Relaxed structures from a DFT study of Co on Ir's site at the intrinsic stacking fault on (111) in Ir (Fm-3m)

They can include metastable forms and reference structures, such as a clean host or a free molecule. Learned potentials proposed many of the starting structures, and made any amorphous part.

A guest at one site (CoIr131, net moment 2.6 μB), relaxed in r2SCAN:
132
Lattice="8.1569 -4.7094 0 0 9.4187 0 0 0 24.4309" pbc="T T T"
Ir 6.799 -2.352 0
Ir 0.007 0.004 0.005
Ir 2.719 0.01 0.01
Ir 5.431 0.004 0.005
Ir 8.155 -0.003 0
Ir 1.368 2.35 0.01
Ir 4.07 2.35 0.01
Ir 6.796 2.357 0
Ir 2.719 4.701 0.005
Ir 5.439 4.707 0
Ir 1.362 7.064 0
Ir 4.075 7.064 0
Ir 5.438 -3.14 2.215
Ir 1.37 -0.766 2.215
Ir 4.068 -0.766 2.215
Ir 6.797 -0.785 2.215
Ir 0.021 1.57 2.215
Co 2.719 1.57 2.215
Ir 5.417 1.57 2.215
Ir 1.37 3.906 2.215
Ir 4.068 3.906 2.215
Ir 6.797 3.924 2.215
Ir 0 6.279 2.215
Ir 2.719 6.279 2.215
Ir 2.719 -1.561 4.425
Ir 5.44 -1.567 4.43
Ir 1.368 0.79 4.42
Ir 4.07 0.79 4.42
Ir 6.796 0.782 4.43
Ir 0.007 3.135 4.425
Ir 2.719 3.13 4.42
Ir 5.431 3.135 4.425
Ir 8.155 3.142 4.43
Ir 1.362 5.495 4.43
Ir 4.076 5.495 4.43
Ir 6.799 5.492 4.43
Ir 4.079 -2.351 6.654
Ir 6.8 -2.357 6.654
Ir 0 0 6.658
Ir 2.719 0.002 6.653
Ir 5.438 0 6.658
Ir 1.361 2.354 6.653
Ir 4.077 2.354 6.653
Ir 6.795 2.352 6.654
Ir 0.003 4.709 6.654
Ir 2.719 4.71 6.658
Ir 5.435 4.709 6.654
Ir 1.358 7.067 6.654
Ir 5.438 -3.14 8.871
Ir 1.36 -0.785 8.872
Ir 4.078 -0.785 8.872
Ir 6.795 -0.784 8.865
Ir 0 1.57 8.872
Ir 2.719 1.57 8.867
Ir 5.438 1.57 8.872
Ir 1.359 3.924 8.872
Ir 4.079 3.924 8.872
Ir 6.8 3.926 8.865
Ir 0 6.279 8.871
Ir 2.719 6.276 8.865
Ir 6.797 -3.924 11.085
Ir 2.719 -1.57 11.084
Ir 5.438 -1.57 11.085
Ir 1.36 0.785 11.085
Ir 4.078 0.785 11.085
Ir 6.798 0.785 11.085
Ir 0 3.14 11.084
Ir 2.719 3.139 11.085
Ir 5.438 3.14 11.084
Ir 1.359 5.494 11.085
Ir 4.079 5.494 11.085
Ir 0 7.849 11.085
Ir 5.438 -3.14 13.332
Ir 1.359 -0.785 13.333
Ir 4.079 -0.785 13.333
Ir 6.797 -0.785 13.334
Ir 0 1.57 13.333
Ir 2.719 1.57 13.332
Ir 5.438 1.57 13.333
Ir 1.359 3.925 13.333
Ir 4.078 3.925 13.333
Ir 6.798 3.925 13.334
Ir 0 6.279 13.332
Ir 2.719 6.278 13.334
Ir 6.797 -3.925 15.549
Ir 2.719 -1.57 15.548
Ir 5.438 -1.57 15.549
Ir 1.36 0.785 15.546
Ir 4.078 0.785 15.546
Ir 6.798 0.785 15.549
Ir 0 3.14 15.548
Ir 2.719 3.139 15.546
Ir 5.438 3.14 15.548
Ir 1.36 5.495 15.549
Ir 4.078 5.495 15.549
Ir -0.001 7.849 15.549
Ir 4.078 -2.355 17.765
Ir 6.798 -2.355 17.765
Ir 0 0 17.765
Ir 2.719 0 17.764
Ir 5.438 0 17.765
Ir 1.36 2.355 17.764
Ir 4.078 2.355 17.764
Ir 6.797 2.355 17.765
Ir 0 4.709 17.765
Ir 2.719 4.71 17.765
Ir 5.438 4.709 17.765
Ir 1.36 7.064 17.765
Ir 5.438 -3.14 19.989
Ir 1.359 -0.785 19.988
Ir 4.079 -0.785 19.988
Ir 6.8 -0.786 19.995
Ir 0 1.569 19.988
Ir 2.719 1.57 19.992
Ir 5.438 1.569 19.988
Ir 1.36 3.925 19.988
Ir 4.078 3.925 19.988
Ir 6.795 3.923 19.995
Ir 0 6.279 19.989
Ir 2.719 6.282 19.995
Ir 6.8 -3.922 22.211
Ir 2.719 -1.57 22.207
Ir 5.435 -1.569 22.211
Ir 1.362 0.786 22.212
Ir 4.076 0.786 22.212
Ir 6.795 0.787 22.211
Ir 0 3.14 22.207
Ir 2.719 3.137 22.212
Ir 5.438 3.14 22.207
Ir 1.359 5.491 22.211
Ir 4.079 5.491 22.211
Ir 0.003 7.85 22.211

A guest at one site (CoIr131, net moment 3.1 μB), relaxed in r2SCAN:
132
Lattice="8.1569 -4.7094 0 0 9.4187 0 0 0 24.4309" pbc="T T T"
Ir 5.438 -3.139 2.218
Ir 1.359 -0.785 2.218
Ir 4.08 -0.786 2.219
Ir 6.797 -0.785 2.218
Ir 0 1.57 2.218
Ir 2.719 1.57 2.218
Ir 5.438 1.57 2.218
Ir 1.359 3.926 2.219
Ir 4.079 3.924 2.218
Ir 6.796 3.924 2.219
Ir 0 6.279 2.218
Ir 2.719 6.279 2.218
Ir 6.798 -3.925 4.438
Ir 2.719 -1.569 4.438
Ir 5.44 -1.571 4.445
Ir 1.359 0.785 4.442
Ir 4.078 0.784 4.438
Ir 6.797 0.785 4.439
Ir 0.001 3.139 4.438
Ir 2.718 3.139 4.438
Ir 5.436 3.138 4.445
Ir 1.359 5.497 4.445
Ir 4.078 5.494 4.439
Ir 0 7.85 4.438
Ir 6.795 -2.353 6.662
Ir 0.001 0.001 6.666
Ir 2.718 0.001 6.666
Ir 5.437 0.002 6.666
Ir 8.156 -0.002 6.666
Ir 1.359 2.353 6.666
Ir 4.081 2.356 6.662
Ir 6.799 2.355 6.666
Ir 2.72 4.708 6.666
Ir 5.439 4.711 6.666
Ir 1.359 7.061 6.662
Ir 4.076 7.064 6.666
Ir 5.441 -3.137 8.883
Ir 1.359 -0.772 8.895
Ir 4.069 -0.78 8.884
Ir 6.797 -0.789 8.883
Ir 0.011 1.563 8.895
Ir 2.708 1.563 8.895
Ir 5.434 1.572 8.883
Ir 1.359 3.914 8.884
Ir 4.079 3.92 8.883
Ir 6.806 3.93 8.884
Ir 0.004 6.281 8.883
Ir 2.715 6.281 8.883
Ir 6.818 -3.928 11.089
Ir 2.712 -1.55 11.089
Ir 5.436 -1.569 11.09
Co 1.359 0.785 11.094
Ir 4.058 0.781 11.089
Ir 6.797 0.785 11.09
Ir 0.014 3.124 11.089
Ir 2.705 3.124 11.089
Ir 5.44 3.141 11.09
Ir 1.359 5.492 11.09
Ir 4.078 5.494 11.09
Ir 0.007 7.869 11.089
Ir 5.442 -3.14 13.328
Ir 1.359 -0.778 13.306
Ir 4.074 -0.782 13.325
Ir 6.8 -0.788 13.328
Ir 0.006 1.566 13.306
Ir 2.713 1.566 13.306
Ir 5.434 1.569 13.328
Ir 1.359 3.919 13.325
Ir 4.076 3.922 13.328
Ir 6.802 3.927 13.325
Ir 0.001 6.283 13.328
Ir 2.717 6.283 13.328
Ir 6.799 -3.925 15.54
Ir 2.719 -1.568 15.54
Ir 5.438 -1.57 15.541
Ir 1.359 0.785 15.526
Ir 4.077 0.784 15.54
Ir 6.797 0.785 15.541
Ir 0.001 3.138 15.54
Ir 2.718 3.138 15.54
Ir 5.437 3.139 15.541
Ir 1.359 5.495 15.541
Ir 4.078 5.494 15.541
Ir 0 7.85 15.54
Ir 4.078 -2.354 17.756
Ir 6.798 -2.355 17.759
Ir 0.002 0.001 17.757
Ir 2.717 0.001 17.757
Ir 5.437 0 17.756
Ir 1.359 2.353 17.757
Ir 4.078 2.354 17.759
Ir 6.798 2.356 17.756
Ir 0.001 4.708 17.756
Ir 2.718 4.708 17.756
Ir 5.439 4.709 17.756
Ir 1.359 7.065 17.759
Ir 5.437 -3.139 19.982
Ir 1.359 -0.785 19.985
Ir 4.078 -0.785 19.982
Ir 6.797 -0.785 19.982
Ir 0 1.57 19.985
Ir 2.719 1.57 19.985
Ir 5.438 1.57 19.982
Ir 1.359 3.924 19.982
Ir 4.079 3.925 19.982
Ir 6.798 3.925 19.982
Ir 0 6.279 19.982
Ir 2.719 6.279 19.982
Ir 6.797 -3.925 22.205
Ir 2.719 -1.57 22.205
Ir 5.437 -1.569 22.205
Ir 1.359 0.785 22.205
Ir 4.079 0.785 22.205
Ir 6.797 0.785 22.204
Ir 0 3.14 22.205
Ir 2.719 3.14 22.205
Ir 5.439 3.14 22.205
Ir 1.359 5.493 22.205
Ir 4.078 5.494 22.204
Ir 0 7.849 22.205
Ir 4.078 -2.355 24.427
Ir 6.797 -2.355 24.427
Ir 0 0 24.426
Ir 2.718 0 24.426
Ir 5.438 0 24.427
Ir 1.359 2.354 24.426
Ir 4.078 2.355 24.427
Ir 6.797 2.355 24.427
Ir 0 4.709 24.427
Ir 2.719 4.709 24.427
Ir 5.438 4.709 24.427
Ir 1.359 7.064 24.427

A guest at one site (CoIr131, net moment 2.8 μB), relaxed in r2SCAN:
132
Lattice="8.1569 -4.7094 0 0 9.4187 0 0 0 24.4309" pbc="T T T"
Ir 5.438 -3.14 2.219
Ir 1.359 -0.785 2.216
Ir 4.079 -0.785 2.216
Ir 6.801 -0.787 2.224
Ir -0.001 1.569 2.216
Ir 2.719 1.57 2.221
Ir 5.438 1.569 2.216
Ir 1.36 3.925 2.216
Ir 4.078 3.925 2.216
Ir 6.794 3.923 2.224
Ir 0 6.279 2.219
Ir 2.719 6.283 2.224
Ir 6.8 -3.922 4.44
Ir 2.719 -1.57 4.437
Ir 5.435 -1.569 4.44
Ir 1.362 0.786 4.44
Ir 4.076 0.786 4.44
Ir 6.795 0.787 4.44
Ir 0 3.14 4.437
Ir 2.719 3.137 4.44
Ir 5.438 3.14 4.437
Ir 1.359 5.491 4.44
Ir 4.079 5.491 4.44
Ir 0.003 7.85 4.44
Ir 6.798 -2.353 6.665
Ir 0.007 0.004 6.669
Ir 2.719 0.007 6.671
Ir 5.431 0.004 6.669
Ir 8.155 -0.002 6.665
Ir 1.366 2.351 6.671
Ir 4.072 2.351 6.671
Ir 6.797 2.357 6.665
Ir 2.719 4.702 6.669
Ir 5.439 4.708 6.665
Ir 1.362 7.064 6.665
Ir 4.076 7.064 6.665
Ir 5.438 -3.14 8.875
Ir 1.373 -0.764 8.876
Ir 4.065 -0.764 8.876
Ir 6.797 -0.785 8.877
Ir 0.025 1.57 8.876
Co 2.719 1.57 8.873
Ir 5.413 1.57 8.876
Ir 1.371 3.903 8.876
Ir 4.067 3.903 8.876
Ir 6.798 3.925 8.877
Ir 0 6.279 8.875
Ir 2.719 6.279 8.877
Ir 6.8 -3.926 11.085
Ir 2.719 -1.563 11.079
Ir 5.438 -1.567 11.085
Ir 1.371 0.791 11.069
Ir 4.067 0.791 11.069
Ir 6.795 0.783 11.085
Ir 0.005 3.136 11.079
Ir 2.719 3.126 11.069
Ir 5.432 3.136 11.079
Ir 1.362 5.493 11.085
Ir 4.076 5.493 11.085
Ir 0 7.852 11.085
Ir 5.438 -3.14 13.33
Ir 1.36 -0.785 13.328
Ir 4.078 -0.785 13.328
Ir 6.796 -0.784 13.331
Ir 0 1.57 13.328
Ir 2.719 1.57 13.312
Ir 5.438 1.57 13.328
Ir 1.36 3.924 13.328
Ir 4.078 3.924 13.328
Ir 6.799 3.925 13.331
Ir 0 6.279 13.33
Ir 2.719 6.278 13.331
Ir 6.798 -3.924 15.543
Ir 2.719 -1.57 15.545
Ir 5.437 -1.57 15.543
Ir 1.36 0.785 15.542
Ir 4.078 0.785 15.542
Ir 6.797 0.785 15.543
Ir 0 3.14 15.545
Ir 2.719 3.139 15.542
Ir 5.438 3.14 15.545
Ir 1.359 5.494 15.543
Ir 4.079 5.494 15.543
Ir 0.001 7.849 15.543
Ir 4.078 -2.354 17.759
Ir 6.799 -2.355 17.759
Ir 0 0 17.759
Ir 2.719 0.001 17.76
Ir 5.438 0 17.759
Ir 1.361 2.354 17.76
Ir 4.077 2.354 17.76
Ir 6.796 2.355 17.759
Ir 0.001 4.708 17.759
Ir 2.719 4.709 17.759
Ir 5.437 4.708 17.759
Ir 1.36 7.065 17.759
Ir 5.438 -3.14 19.985
Ir 1.359 -0.786 19.985
Ir 4.078 -0.786 19.985
Ir 6.797 -0.784 19.986
Ir -0.001 1.57 19.985
Ir 2.719 1.57 19.986
Ir 5.438 1.57 19.985
Ir 1.359 3.925 19.985
Ir 4.079 3.925 19.985
Ir 6.798 3.925 19.986
Ir 0 6.279 19.985
Ir 2.719 6.278 19.986
Ir 6.798 -3.924 22.207
Ir 2.719 -1.57 22.207
Ir 5.438 -1.57 22.207
Ir 1.36 0.785 22.205
Ir 4.078 0.785 22.205
Ir 6.797 0.785 22.207
Ir 0 3.14 22.207
Ir 2.719 3.139 22.205
Ir 5.438 3.14 22.207
Ir 1.36 5.494 22.207
Ir 4.078 5.494 22.207
Ir 0 7.849 22.207
Ir 4.078 -2.355 24.428
Ir 6.797 -2.354 24.428
Ir -0.001 0 24.428
Ir 2.719 0 24.428
Ir 5.439 0 24.428
Ir 1.36 2.355 24.428
Ir 4.078 2.355 24.428
Ir 6.797 2.355 24.428
Ir 0 4.709 24.428
Ir 2.719 4.71 24.428
Ir 5.438 4.709 24.428
Ir 1.36 7.064 24.428

A guest at one site (CoIr131, net moment 2.4 μB), relaxed in r2SCAN:
132
Lattice="8.1569 -4.7094 0 0 9.4187 0 0 0 24.4309" pbc="T T T"
Ir 4.081 -2.356 0.003
Ir 0 0 0
Ir 5.438 0 -0.002
Ir 4.076 2.353 0.003
Ir 0 4.712 0.003
Ir 2.719 4.709 -0.002
Ir 5.438 -3.14 2.217
Ir 1.358 -0.784 2.22
Ir 4.076 -0.783 2.22
Ir 6.796 -0.788 2.22
Ir 0 1.568 2.22
Ir 2.719 1.57 2.217
Ir 5.441 1.57 2.22
Ir 1.361 3.922 2.22
Ir 4.08 3.927 2.22
Ir 6.799 3.926 2.22
Ir 0 6.279 2.217
Ir 2.716 6.28 2.22
Ir 6.806 -3.93 4.449
Ir 2.712 -1.566 4.444
Ir 5.436 -1.572 4.439
Ir 1.35 0.78 4.449
Ir 4.077 0.787 4.439
Ir 6.8 0.785 4.439
Ir 0 3.132 4.444
Ir 2.72 3.137 4.439
Ir 5.445 3.143 4.444
Ir 1.356 5.494 4.439
Ir 4.08 5.497 4.439
Ir 0 7.859 4.449
Ir 4.078 -2.354 6.659
Ir 6.808 -2.372 6.658
Co 0 0 6.658
Ir 2.699 0 6.658
Ir 5.438 0 6.659
Ir 1.349 2.337 6.658
Ir 4.079 2.355 6.659
Ir 6.808 2.372 6.658
Ir 0 4.709 6.659
Ir 2.719 4.709 6.659
Ir 5.458 4.709 6.658
Ir 1.349 7.082 6.658
Ir 5.445 -3.143 8.864
Ir 1.348 -0.778 8.859
Ir 4.076 -0.787 8.869
Ir 6.801 -0.786 8.869
Ir 0 1.556 8.859
Ir 2.712 1.566 8.864
Ir 5.437 1.573 8.869
Ir 1.356 3.923 8.869
Ir 4.081 3.922 8.869
Ir 6.809 3.931 8.859
Ir 0 6.287 8.864
Ir 2.72 6.282 8.869
Ir 6.798 -3.925 11.085
Ir 2.717 -1.569 11.087
Ir 5.44 -1.57 11.082
Ir 1.359 0.785 11.085
Ir 4.077 0.783 11.082
Ir 6.797 0.787 11.082
Ir 0 3.138 11.087
Ir 2.717 3.139 11.082
Ir 5.44 3.141 11.087
Ir 1.36 5.496 11.082
Ir 4.08 5.493 11.082
Ir 0 7.849 11.085
Ir 5.437 -3.139 13.332
Ir 1.361 -0.786 13.33
Ir 4.077 -0.785 13.329
Ir 6.798 -0.786 13.329
Ir 0 1.571 13.33
Ir 2.72 1.57 13.332
Ir 5.439 1.571 13.329
Ir 1.358 3.923 13.329
Ir 4.08 3.924 13.329
Ir 6.796 3.924 13.33
Ir 0 6.278 13.332
Ir 2.718 6.281 13.329
Ir 6.798 -3.925 15.545
Ir 2.719 -1.57 15.547
Ir 5.439 -1.57 15.545
Ir 1.359 0.785 15.545
Ir 4.078 0.784 15.545
Ir 6.797 0.785 15.545
Ir 0 3.14 15.547
Ir 2.718 3.14 15.545
Ir 5.438 3.139 15.547
Ir 1.36 5.495 15.545
Ir 4.079 5.494 15.545
Ir 0 7.849 15.545
Ir 4.078 -2.355 17.763
Ir 6.797 -2.355 17.762
Ir 0 0 17.762
Ir 2.719 0 17.762
Ir 5.438 0 17.761
Ir 1.36 2.354 17.762
Ir 4.079 2.355 17.763
Ir 6.798 2.355 17.762
Ir 0 4.709 17.763
Ir 2.719 4.709 17.761
Ir 5.438 4.71 17.762
Ir 1.359 7.064 17.762
Ir 5.438 -3.14 19.988
Ir 1.359 -0.785 19.985
Ir 4.079 -0.785 19.988
Ir 6.797 -0.785 19.988
Ir 0 1.57 19.985
Ir 2.719 1.57 19.988
Ir 5.438 1.569 19.988
Ir 1.36 3.925 19.988
Ir 4.078 3.924 19.988
Ir 6.797 3.925 19.985
Ir 0 6.279 19.988
Ir 2.719 6.279 19.988
Ir 6.798 -3.925 22.208
Ir 2.719 -1.57 22.208
Ir 5.438 -1.57 22.209
Ir 1.359 0.785 22.208
Ir 4.079 0.785 22.209
Ir 6.797 0.785 22.209
Ir 0 3.14 22.208
Ir 2.719 3.14 22.209
Ir 5.438 3.139 22.208
Ir 1.36 5.494 22.209
Ir 4.078 5.494 22.209
Ir 0 7.85 22.208
Ir 6.798 -2.355 24.427
Ir 2.719 0 24.427
Ir 1.359 2.355 24.427
Ir 6.797 2.355 24.427
Ir 5.438 4.709 24.427
Ir 1.36 7.064 24.427

A guest at one site (CoIr131, net moment 2.5 μB), relaxed in r2SCAN:
132
Lattice="8.1569 -4.7094 0 0 9.4187 0 0 0 24.4309" pbc="T T T"
Ir 5.445 -3.144 2.205
Ir 1.35 -0.78 2.201
Ir 4.077 -0.788 2.211
Ir 6.801 -0.785 2.211
Ir 0 1.559 2.201
Ir 2.712 1.566 2.205
Ir 5.437 1.573 2.211
Ir 1.356 3.924 2.211
Ir 4.08 3.922 2.211
Ir 6.807 3.93 2.201
Ir 0 6.287 2.205
Ir 2.72 6.282 2.211
Ir 6.799 -3.925 4.43
Ir 2.72 -1.571 4.434
Ir 5.441 -1.571 4.43
Ir 1.358 0.784 4.43
Ir 4.076 0.782 4.43
Ir 6.796 0.788 4.43
Ir 0 3.141 4.434
Ir 2.716 3.139 4.43
Ir 5.437 3.139 4.434
Ir 1.36 5.497 4.43
Ir 4.081 5.492 4.43
Ir 0 7.851 4.43
Ir 4.075 -2.353 6.65
Ir 6.797 -2.355 6.658
Ir 0 0 6.653
Ir 2.719 0 6.658
Ir 5.438 0 6.656
Ir 1.36 2.355 6.658
Ir 4.081 2.356 6.65
Ir 6.798 2.355 6.658
Ir 0 4.706 6.65
Ir 2.719 4.709 6.656
Ir 5.438 4.71 6.658
Ir 1.359 7.064 6.658
Ir 5.437 -3.139 8.871
Ir 1.359 -0.785 8.872
Ir 4.079 -0.785 8.871
Ir 6.798 -0.785 8.871
Ir 0 1.569 8.872
Ir 2.72 1.57 8.871
Ir 5.438 1.57 8.871
Ir 1.359 3.925 8.871
Ir 4.078 3.924 8.871
Ir 6.798 3.925 8.872
Ir 0 6.278 8.871
Ir 2.719 6.279 8.871
Ir 6.798 -3.925 11.088
Ir 2.718 -1.569 11.086
Ir 5.438 -1.57 11.086
Ir 1.359 0.785 11.088
Ir 4.079 0.785 11.086
Ir 6.797 0.785 11.086
Ir 0 3.139 11.086
Ir 2.719 3.14 11.086
Ir 5.439 3.14 11.086
Ir 1.36 5.494 11.086
Ir 4.078 5.494 11.086
Ir 0 7.849 11.088
Ir 5.439 -3.14 13.335
Ir 1.359 -0.785 13.333
Ir 4.079 -0.785 13.335
Ir 6.797 -0.785 13.335
Ir 0 1.57 13.333
Ir 2.718 1.569 13.335
Ir 5.438 1.57 13.335
Ir 1.36 3.925 13.335
Ir 4.078 3.925 13.335
Ir 6.798 3.925 13.333
Ir 0 6.28 13.335
Ir 2.719 6.279 13.335
Ir 6.798 -3.925 15.549
Ir 5.438 -1.57 15.55
Ir 1.359 0.785 15.549
Ir 4.079 0.785 15.55
Ir 6.798 0.785 15.55
Ir 2.719 3.14 15.55
Ir 1.359 5.494 15.55
Ir 4.078 5.495 15.55
Ir 0 7.849 15.549
Ir 2.72 -1.57 15.551
Ir 0 3.141 15.551
Ir 5.437 3.139 15.551
Ir 4.081 -2.356 17.771
Ir 6.798 -2.355 17.763
Ir 0 0 17.768
Ir 2.719 0 17.763
Ir 5.438 0 17.765
Ir 1.359 2.355 17.763
Ir 4.075 2.353 17.771
Ir 6.797 2.355 17.763
Ir 0 4.713 17.771
Ir 2.719 4.709 17.765
Ir 5.438 4.709 17.763
Ir 1.36 7.064 17.763
Ir 5.437 -3.139 19.987
Ir 1.358 -0.784 19.991
Ir 4.076 -0.782 19.991
Ir 6.796 -0.788 19.991
Ir 0 1.568 19.991
Ir 2.72 1.571 19.987
Ir 5.441 1.571 19.991
Ir 1.36 3.921 19.991
Ir 4.081 3.927 19.991
Ir 6.799 3.925 19.991
Ir 0 6.278 19.987
Ir 2.716 6.28 19.991
Ir 6.807 -3.93 22.22
Ir 2.712 -1.566 22.216
Ir 5.437 -1.573 22.21
Ir 1.35 0.78 22.22
Ir 4.077 0.788 22.21
Ir 6.801 0.785 22.21
Ir 0 3.131 22.216
Ir 2.72 3.137 22.21
Ir 5.445 3.144 22.216
Ir 1.356 5.494 22.21
Ir 4.08 5.497 22.21
Ir 0 7.86 22.22
Ir 4.078 -2.355 24.426
Ir 6.808 -2.373 24.426
Co 0 0 24.426
Ir 2.698 0 24.426
Ir 5.438 0 24.426
Ir 1.349 2.336 24.426
Ir 4.078 2.355 24.426
Ir 6.808 2.373 24.426
Ir 0 4.709 24.426
Ir 2.719 4.709 24.426
Ir 5.459 4.709 24.426
Ir 1.349 7.082 24.426
